Relaxed structures: F-43m GaP(110) on P42/mnm SnO2(100)

3 cells of GaP(110) on 4 of SnO2(100), with [1-1-2] along [001]; the film is strained by +1.0% and −3.7% in the plane and +1.1% along its normal. The learned potential PET-MAD placed the film on the substrate, for up to three pairs of terminations. DFT then relaxed up to 6 Å on each side of the interface, with the rest of the substrate held and the rest of the film rigid, and the same atoms of each slab alone.

The interface (30 Ga, 64 O, 30 P and 32 Sn atoms), relaxed in r2SCAN+rVV10:
156
Lattice="6.4097 0 0 0 9.5039 0 0 0 51.2" pbc="T T F"
O 3.204 1.725 6.718
O 6.409 1.725 6.718
O 3.204 6.477 6.718
O 6.409 6.477 6.718
Sn 1.601 2.321 7.752
Sn 4.806 2.321 7.752
Sn 1.601 7.073 7.752
Sn 4.806 7.073 7.752
O 0 3.425 8.611
O 3.205 3.425 8.611
O 0 8.177 8.611
O 3.205 8.177 8.611
O 1.601 0.973 9.269
O 4.806 0.973 9.269
O 1.601 5.725 9.269
O 4.806 5.725 9.269
Sn 3.203 0.005 10.154
Sn 6.408 0.005 10.154
Sn 3.203 4.757 10.154
Sn 6.408 4.757 10.154
O 1.601 3.822 11.061
O 4.806 3.822 11.061
O 1.601 8.574 11.061
O 4.806 8.574 11.061
O 0 1.451 11.613
O 3.205 1.451 11.613
O 0 6.203 11.613
O 3.205 6.203 11.613
Sn 1.602 2.376 12.526
Sn 4.807 2.376 12.526
Sn 1.602 7.128 12.526
Sn 4.807 7.128 12.526
O 0 3.3 13.449
O 3.205 3.3 13.449
O 0 8.052 13.449
O 3.205 8.052 13.449
O 1.602 0.923 13.978
O 4.807 0.923 13.978
O 1.602 5.676 13.978
O 4.807 5.676 13.978
Sn 0 0 14.902
Sn 3.205 0 14.902
Sn 0 4.752 14.902
Sn 3.205 4.752 14.902
O 1.602 3.828 15.825
O 4.807 3.828 15.825
O 1.602 8.58 15.825
O 4.807 8.58 15.825
O 0 1.452 16.354
O 3.205 1.452 16.354
O 0 6.204 16.354
O 3.205 6.204 16.354
Sn 1.602 2.376 17.278
Sn 4.807 2.376 17.278
Sn 1.602 7.128 17.278
Sn 4.807 7.128 17.278
O 0 3.3 18.201
O 3.205 3.3 18.201
O 0 8.052 18.201
O 3.205 8.052 18.201
O 1.602 0.923 18.73
O 4.807 0.923 18.73
O 1.602 5.676 18.73
O 4.807 5.676 18.73
Sn 0 0 19.654
Sn 3.205 0 19.654
Sn 0 4.752 19.654
Sn 3.205 4.752 19.654
O 4.833 8.54 20.524
O 1.605 3.825 20.56
O 4.803 3.841 20.565
O 1.576 8.572 20.581
O 0.012 1.504 21.091
O 0.024 6.166 21.13
O 3.168 6.168 21.087
O 3.202 1.411 21.204
Sn 4.834 2.436 22.04
Sn 4.806 7.039 21.96
Sn 1.573 2.456 22.062
Sn 1.593 7.123 22.06
O 3.267 8.128 22.637
O 3.213 3.302 22.991
O 6.382 3.442 22.96
O 6.335 7.98 23.025
O 4.965 0.973 23.465
O 1.642 5.674 23.51
O 4.668 5.665 23.512
O 1.531 1.066 23.566
Sn 3.234 0.074 23.954
Sn 3.146 4.676 24.544
Sn 6.405 4.912 24.471
Sn 0.042 9.353 24.582
O 1.893 8.326 24.836
O 1.543 3.613 25.302
O 4.537 3.303 25.437
O 4.449 8.973 25.445
Ga 2.965 8.491 26.612
P 3.244 6.191 26.726
P 1.003 0.385 26.904
Ga 1.006 2.71 26.851
P 5.194 3.372 26.934
Ga 5.492 5.683 26.956
P 4.065 0.018 28.656
Ga 4.116 2.368 28.75
P 2.023 3.341 28.832
Ga 2.219 5.651 28.77
P 0.088 6.598 28.79
Ga 6.296 8.959 28.769
P 5.227 3.297 30.645
P 0.988 0.158 30.71
Ga 0.98 2.493 30.735
Ga 5.351 5.674 30.663
P 3.187 6.492 30.713
Ga 3.165 8.84 30.687
P 4.202 0.147 32.633
Ga 4.231 2.503 32.633
P 2.065 3.315 32.633
Ga 2.095 5.671 32.633
P 6.338 6.483 32.633
Ga 6.368 8.839 32.633
P 0.997 0.147 34.575
Ga 1.026 2.503 34.574
P 5.27 3.315 34.575
Ga 5.3 5.671 34.574
P 3.133 6.483 34.575
Ga 3.163 8.839 34.574
P 4.202 0.147 36.516
Ga 4.231 2.503 36.516
P 2.065 3.315 36.516
Ga 2.095 5.671 36.516
P 6.338 6.483 36.516
Ga 6.368 8.839 36.516
P 0.997 0.147 38.458
Ga 1.026 2.503 38.457
P 5.27 3.315 38.458
Ga 5.3 5.671 38.457
P 3.133 6.483 38.458
Ga 3.163 8.839 38.457
P 4.182 0.132 40.413
Ga 4.219 2.489 40.37
P 2.046 3.3 40.413
Ga 2.083 5.657 40.37
P 6.319 6.468 40.413
Ga 6.356 8.825 40.37
P 0.991 0.15 42.311
P 5.264 3.318 42.311
P 3.128 6.486 42.311
Ga 1.026 2.51 42.413
Ga 5.299 5.678 42.413
Ga 3.162 8.846 42.413
Ga 3.921 2.281 43.886
Ga 1.784 5.449 43.886
Ga 6.057 8.617 43.886
P 4.054 0.054 44.5
P 1.917 3.222 44.5
P 6.191 6.39 44.5

The strained slab of F-43m GaP(110) alone (30 Ga and 30 P atoms), relaxed in r2SCAN+rVV10:
60
Lattice="6.4097 0 0 0 9.5039 0 0 0 32" pbc="T T F"
P 0.852 0.064 7.047
P 5.125 3.231 7.046
P 2.989 6.399 7.047
Ga 0.718 2.292 7.654
Ga 4.991 5.459 7.655
Ga 2.854 8.627 7.655
Ga 4.232 2.523 9.13
Ga 2.095 5.691 9.13
Ga 6.368 8.859 9.13
P 4.198 0.16 9.228
P 2.061 3.328 9.227
P 6.334 6.496 9.227
P 0.979 0.147 11.129
P 5.252 3.315 11.129
P 3.115 6.483 11.129
Ga 1.018 2.508 11.173
Ga 5.291 5.676 11.173
Ga 3.154 8.844 11.173
P 4.202 0.168 13.087
Ga 4.231 2.524 13.087
P 2.065 3.336 13.087
Ga 2.095 5.692 13.087
P 6.338 6.504 13.087
Ga 6.368 8.86 13.087
P 0.997 0.168 15.029
Ga 1.026 2.524 15.028
P 5.27 3.336 15.029
Ga 5.3 5.692 15.028
P 3.133 6.504 15.029
Ga 3.163 8.86 15.028
P 4.202 0.168 16.97
Ga 4.231 2.524 16.97
P 2.065 3.336 16.97
Ga 2.095 5.692 16.97
P 6.338 6.504 16.97
Ga 6.368 8.86 16.97
P 0.997 0.168 18.912
Ga 1.026 2.524 18.911
P 5.27 3.336 18.912
Ga 5.3 5.692 18.911
P 3.133 6.504 18.912
Ga 3.163 8.86 18.911
Ga 4.219 2.51 20.825
Ga 2.083 5.678 20.825
Ga 6.356 8.846 20.825
P 4.182 0.153 20.867
P 2.046 3.321 20.867
P 6.319 6.489 20.867
P 0.991 0.171 22.765
P 5.264 3.339 22.765
P 3.128 6.507 22.765
Ga 1.026 2.531 22.867
Ga 5.299 5.699 22.867
Ga 3.162 8.867 22.867
Ga 3.921 2.301 24.34
Ga 1.784 5.469 24.34
Ga 6.057 8.637 24.34
P 4.054 0.074 24.953
P 1.917 3.242 24.953
P 6.19 6.41 24.953
